Relaxed surfaces of RbHg3Cd3GeAs3S12 (R3)

Miller indices refer to the conventional cell with roughly a = 14.9 Å, c = 9.1 Å. A slab's termination, or an adsorbate's site, needn't be the most stable one. Unless it was free, the lattice is the bulk crystal's, which may come from another functional.

A (10-11) slab (6 As, 6 Cd, 2 Ge, 6 Hg, 2 Rb and 24 S atoms), relaxed in r2SCAN+rVV10 with the first 19 atoms held:
46
Lattice="9.1262 0 0 -3.0638 8.5965 0 0 0 29.6179" pbc="T T F"
Cd 4.697 3.18 12.074
S 3.888 8.566 13.292
S -2.362 6.872 13.484
As 1.506 2.16 13.748
Hg -1.354 4.618 13.741
Cd 1.419 8.453 13.771
Ge 4.487 6.363 13.986
S 1.147 4.367 14.12
S 3.725 2.27 14.25
Hg 7.478 1.228 15.368
S 6.45 3.516 15.775
Cd -1.64 7.654 15.766
S 0.905 1.552 15.852
S 0.887 7.192 15.925
S 3.729 8.176 17.347
As 4.593 0.104 17.506
As -1.444 4.337 17.492
Rb 3.052 4.327 17.537
S 6.477 6.263 17.651
S 4.484 5.178 7.206
Hg 2.582 6.255 7.895
S 0.805 7.734 8.354
Cd 4.729 3.198 8.519
S 7.114 2.387 8.593
S 0.747 3.657 9.86
As 7.674 4.065 9.925
S 3.466 1.854 10.236
As 1.706 8.582 10.212
Rb 0.071 0.254 10.525
Hg 1.699 5.214 11.488
S 4.162 5.631 11.74
S 0.366 7.475 11.715
S 7.211 2.927 11.931
Hg 8.031 1.12 18.908
S 6.512 3.264 19.165
S 1.278 1.482 19.325
S 1.16 7.25 19.279
Cd -1.381 7.624 19.429
Hg 4.568 0.552 20.822
Cd -1.239 4.393 20.923
As 4.669 6.588 20.89
S 1.099 4.479 21.394
S 4.152 8.579 21.435
S 3.898 2.643 21.612
S 6.757 6.579 21.625
Ge 1.575 2.256 21.726

A (11-20) slab (6 As, 6 Cd, 2 Ge, 6 Hg, 2 Rb and 24 S atoms), relaxed in r2SCAN+rVV10 with the first 18 atoms held:
46
Lattice="9.0608 0 0 3.0203 8.6119 0 0 0 29.6256" pbc="T T F"
S 6.376 6.692 11.97
Rb 0.037 0 12.163
Ge 4.761 0 12.163
As 10.544 4.257 12.177
S 3.69 4.775 12.318
S 9.932 5.778 13.743
S 6.911 2.785 13.827
Hg 7.312 5.295 13.798
S 3.356 0.793 13.922
Hg 4.291 3.075 14.217
S 9.731 2.053 15.408
S 10.169 8.582 15.583
As 4.504 6.471 15.842
As 7.524 2.19 15.927
Hg 10.332 4.548 15.931
Cd 7.639 8.439 15.875
S 6.711 6.09 16.22
S 3.891 4.355 16.376
S 6.982 0.179 7.914
S 6.793 6.396 8.016
S 9.714 1.88 8.081
As 7.54 2.358 8.081
S 4.205 4.263 8.154
As 4.663 6.416 8.553
Cd 1.779 3.912 8.724
Hg 4.788 0.226 8.806
Cd 7.618 5.349 10.227
S 7.225 2.829 10.378
S 10.162 5.669 10.394
S 3.334 1.126 10.51
Cd 4.737 3.263 10.542
Cd 1.636 1.148 17.593
S 4.121 1.425 17.734
S 4.081 7.284 17.936
Cd 10.575 7.717 18.045
S 9.483 5.436 18.072
Rb 6.193 4.011 19.195
S 9.456 2.414 19.426
Ge 1.861 4.225 19.588
As 4.57 0.4 19.798
S 6.792 0.673 19.812
S 3.901 2.103 21.014
Hg 1.325 0.924 21.064
S 10.101 5.072 21.527
Hg 2.832 6.495 21.958
S 4.729 7.714 22.481

A (02-21) slab (6 As, 6 Cd, 2 Ge, 6 Hg, 2 Rb and 24 S atoms), relaxed in r2SCAN+rVV10 with the first 17 atoms held:
46
Lattice="10.5192 0 0 -0.0565 10.519 0 0 0 26.4714" pbc="T T F"
S 1.278 1.012 11.493
S 9.167 9.436 11.494
S 6.289 1.722 11.953
S 4.127 8.751 11.958
S 8.729 3.954 12.177
S 1.668 6.527 12.156
Hg 10.466 2.266 13.173
Cd 10.416 8.053 13.234
Hg 7.469 10.423 13.228
Cd 2.737 10.484 13.209
Rb 5.224 5.252 13.262
S 1.688 3.938 14.301
S 8.702 6.528 14.271
S 4.13 1.69 14.53
S 6.208 8.736 14.543
S 9.188 1.022 14.984
S 1.201 9.396 14.966
S 3.229 1.033 8.832
Cd 8.077 5.116 8.812
Hg 2.45 5.261 8.832
S 7.158 9.344 8.825
S 0.903 3.527 9.094
S 6.61 3.356 9.189
S 9.442 6.998 9.236
S 3.94 6.983 9.254
Hg 5.154 10.467 9.465
Ge 2.794 2.52 10.507
As 7.74 8.008 10.483
As 2.489 8.131 10.616
As 7.997 2.303 10.668
Cd 0.011 5.146 10.904
Hg 10.465 5.253 15.719
As 2.466 2.55 15.891
As 8.062 2.729 15.889
Ge 8.013 7.949 15.915
Cd 5.292 0.036 16.023
As 2.356 7.721 15.957
S 3.396 4.215 17.086
S 9.546 3.479 17.323
Cd 5.737 3.776 17.442
S 0.839 7.04 17.363
S 6.839 1.507 17.476
S 6.964 6.023 17.534
S 3.509 9.156 17.495
Hg 5.156 7.466 17.665
Rb 10.402 10.514 17.785

A (21-31) slab (9 As, 9 Cd, 3 Ge, 9 Hg, 3 Rb and 36 S atoms), relaxed in r2SCAN+rVV10 with the first 26 atoms held:
69
Lattice="9.1262 0 0 0.0652 14.8362 0 0 0 28.6721" pbc="T T F"
As 4.57 3.619 12.029
Ge 4.552 11.275 12.126
S 6.477 0.103 12.248
S 3.969 5.719 12.649
S 4.268 9.018 12.848
Hg 1.415 5.233 12.971
Hg 1.806 8.979 13.168
Hg 7.837 11.019 13.869
As 7.657 7.364 14.108
S 1.212 11.396 14.122
S 0.89 3.15 14.216
Rb 3.117 14.813 14.183
As 7.747 14.768 14.173
Cd 7.547 3.628 14.332
S 0.73 7.201 14.631
S 6.515 13.046 14.983
Cd 4.487 5.617 15.144
S 6.463 1.513 15.256
Cd 4.762 9.343 15.296
S 7.286 9.083 15.545
S 7.015 5.773 15.606
S 3.765 3.33 15.911
S 3.79 11.513 16.22
As 1.571 11.01 16.327
Ge 1.488 3.83 16.424
S 3.478 7.494 16.546
S 9.057 7.683 7.977
S 7.035 13.188 8.165
S 7.261 2.087 8.414
Hg 5.278 11.821 8.74
Hg 5.335 0.91 8.991
As 1.307 7.447 9.525
As 1.557 0.041 9.683
S 4.3 3.869 9.803
S 3.877 10.314 9.884
Hg 1.907 3.888 10.117
S 3.767 14.39 10.115
Rb 6.332 7.361 10.258
Cd 1.534 11.021 10.29
Cd 7.512 13.167 10.604
S 0.269 5.599 10.705
Cd 7.778 2.038 10.801
S 0.351 8.984 11.072
S 0.898 13.246 11.134
S 1.147 1.631 11.264
S 6.809 10.881 11.632
S 6.778 4.121 11.98
S 0.944 13.128 16.834
Hg 7.393 12.617 17.163
S 1.112 1.608 17.338
Hg 7.832 1.984 17.261
Rb 0.475 7.092 18.058
Hg 4.221 4.007 18.296
S 6.889 3.931 18.636
As 4.512 7.543 18.632
Cd 4.636 11.227 18.75
As 4.367 0.361 18.773
Cd 1.501 13.259 19.199
S 7.172 11.671 19.326
S 6.625 0.531 19.419
S 3.363 9.234 19.526
S 3.355 5.901 19.623
Cd 1.08 1.632 19.9
S 3.884 13.375 20.017
S 3.613 1.963 20.112
As 6.783 2.883 20.628
Ge 7.163 13.523 20.957
S 0.273 14.218 21.04
S 8.776 3.026 21.386

A (0001) slab (12 As, 12 Cd, 4 Ge, 12 Hg, 4 Rb and 48 S atoms), relaxed in r2SCAN+rVV10 with the first 34 atoms held:
92
Lattice="14.9163 0 0 7.4582 12.9179 0 0 0 28.3151" pbc="T T F"
Hg 9.513 1.231 11.905
Hg 3.768 4.064 11.905
Hg 9.094 7.623 11.905
As 14.93 4.355 12.118
As 11.223 10.728 12.118
As 18.596 10.753 12.118
Cd 5.752 1.005 12.233
Cd 11.17 4.479 12.233
Cd 5.453 7.434 12.233
Ge 7.458 4.306 12.375
Rb 0 0 13.691
S 13.349 7.485 13.991
S 16.676 7.818 13.991
S 14.724 10.532 13.991
S 15.071 3.837 14.325
S 10.704 10.865 14.325
S 18.974 11.134 14.325
S 9.123 1.521 14.525
S 4.214 4.257 14.525
S 9.038 7.14 14.525
S 5.774 1.329 14.763
S 10.878 4.336 14.763
S 5.722 7.252 14.763
Hg 16.971 5.537 14.926
Hg 11.226 8.37 14.926
Hg 16.552 11.929 14.926
As 3.679 2.141 15.138
As 11.223 2.116 15.138
As 7.472 8.661 15.138
Cd 13.21 5.311 15.253
Cd 18.628 8.785 15.253
Cd 12.911 11.74 15.253
Ge 14.916 8.612 15.395
Rb 7.458 4.306 16.712
S 14.427 1.87 8.059
S 21 11.559 8.059
S 9.322 12.407 8.059
S 12.438 5.345 8.155
S 18.985 8.099 8.155
S 13.326 12.392 8.155
S 16.58 5.996 8.348
S 11.819 8.479 8.348
S 16.35 11.361 8.348
Hg 15.82 3.775 8.534
Hg 10.276 10.248 8.534
Hg 18.653 11.813 8.534
As 7.732 0.24 9.106
As 3.8 6.101 9.106
As 10.842 6.576 9.106
Cd 3.92 0.178 9.391
Cd 12.802 3.306 9.391
Cd 5.652 9.434 9.391
Ge 0 0 9.521
Rb 14.916 8.612 10.728
S 5.867 3.169 10.962
S 9.238 3.496 10.962
S 7.27 6.253 10.962
S 18.176 6.598 11.302
S 11.542 6.796 11.302
S 15.031 12.442 11.302
S 16.477 2.911 11.381
S 9.199 10.111 11.381
S 19.073 12.814 11.381
S 3.385 0.058 11.83
S 13.174 2.903 11.83
S 5.816 9.957 11.83
S 14.761 1.851 17.436
S 10.647 2.159 17.37
S 4.004 2.618 17.37
S 7.724 8.141 17.37
S 20.849 11.858 17.436
S 9.139 12.127 17.436
S 16.692 5.929 17.592
S 11.705 8.416 17.592
S 16.352 11.491 17.592
Hg 16.398 3.581 17.712
Hg 9.819 9.844 17.712
Hg 18.532 12.411 17.712
S 13.203 5.622 17.785
S 18.362 8.623 17.785
S 13.184 11.591 17.785
As 7.396 0.447 17.925
As 10.831 6.182 17.925
As 4.147 6.289 17.925
Cd 3.89 0.246 17.992
Cd 12.758 3.246 17.992
Cd 5.726 9.426 17.992
Ge 0 0 18.917
Rb 14.916 8.612 18.941
S 7.44 0.971 19.923
S 4.579 5.99 19.923
S 10.356 5.958 19.923

A (13-41) slab (12 As, 12 Cd, 4 Ge, 12 Hg, 4 Rb and 48 S atoms), relaxed in r2SCAN+rVV10 with the first 46 atoms held:
92
Lattice="10.5192 0 0 5.1465 16.6051 0 0 0 31.2014" pbc="T T F"
S 1.278 2.072 12.617
S 9.132 13.165 12.594
S 6.289 2.892 12.829
As 7.751 14.939 12.888
Rb 5.224 6.655 12.952
As 12.991 14.914 12.97
S 6.208 10.364 13.063
S 9.223 0.086 13.282
S 11.721 11.125 13.256
S 8.702 8.184 13.505
Hg 10.466 3.794 13.813
S 9.33 16.188 13.939
Cd 5.153 12.466 13.964
S 12.208 5.737 14.354
Cd 2.794 1.623 14.577
Hg 7.526 1.571 14.614
As 13.089 9.891 14.594
Ge 7.937 10.11 14.689
S 6.871 14.14 14.831
Hg 10.383 7.33 15.122
S 4.13 3.678 15.283
Cd 5.1 15.93 15.37
S 13.932 11.707 15.665
S 9.188 3.188 15.925
S 6.481 8.699 15.949
As 7.808 4.962 16.219
S 11.492 9.519 16.16
As 2.528 4.936 16.302
Rb 10.427 13.282 16.284
S 6.264 0.387 16.395
S 1.258 1.147 16.588
S 3.907 6.713 16.614
S 13.906 14.811 16.837
Hg 5.15 10.421 17.145
Cd 5.21 2.489 17.295
S 9.387 6.211 17.27
S 6.891 12.365 17.685
Hg 12.729 8.198 17.945
Cd 7.997 8.25 17.909
As 7.773 16.518 17.926
Ge 7.993 0.132 18.021
S 6.928 4.163 18.162
Hg 5.067 13.958 18.454
S 9.333 10.305 18.615
Cd 5.157 5.952 18.702
S 3.469 1.73 18.997
S 4.096 6.983 8.613
Hg 2.603 5.201 8.715
S 11.531 3.611 9.37
As 13.113 8.487 9.394
S 11.092 11.778 9.476
S 9.67 10.327 9.943
S 3.397 1.129 10.085
S 4.12 9.714 10.38
Hg 10.708 13.862 10.816
Cd 10.764 5.371 10.973
S 12.182 15.772 11.001
Ge 2.826 3.07 11.103
As 7.676 3.372 11.12
Cd 13.197 11.545 11.186
S 12.278 7.373 11.346
Hg 7.921 11.08 11.51
Hg 5.149 0.893 11.73
S 14.536 13.577 11.936
Cd 10.601 9.104 12.113
S 8.689 5.053 12.256
Rb 10.542 2.914 19.195
S 3.841 9.88 19.311
S 11.691 15.184 19.304
S 6.253 16.079 19.487
As 7.66 11.508 19.65
As 13.115 11.74 19.628
S 11.625 7.121 19.927
S 6.444 7.774 19.862
Hg 5.219 0.362 20.238
S 8.53 13.44 20.329
S 3.572 4.827 20.373
Cd 10.405 9.252 20.718
S 4.236 12.9 20.711
Cd 13.562 15.062 21.161
As 7.971 6.689 21.256
Ge 2.98 6.847 21.258
Cd 10.683 13.374 21.449
S 11.997 11.144 21.529
S 8.618 0.86 21.788
Hg 5.555 3.95 22.018
Rb 5.483 9.755 22.261
S 5.144 1.55 22.434
S 8.666 8.486 22.372
S 6.592 5.966 22.878
S 11.819 14.904 23.194
As 7.093 0.545 23.356
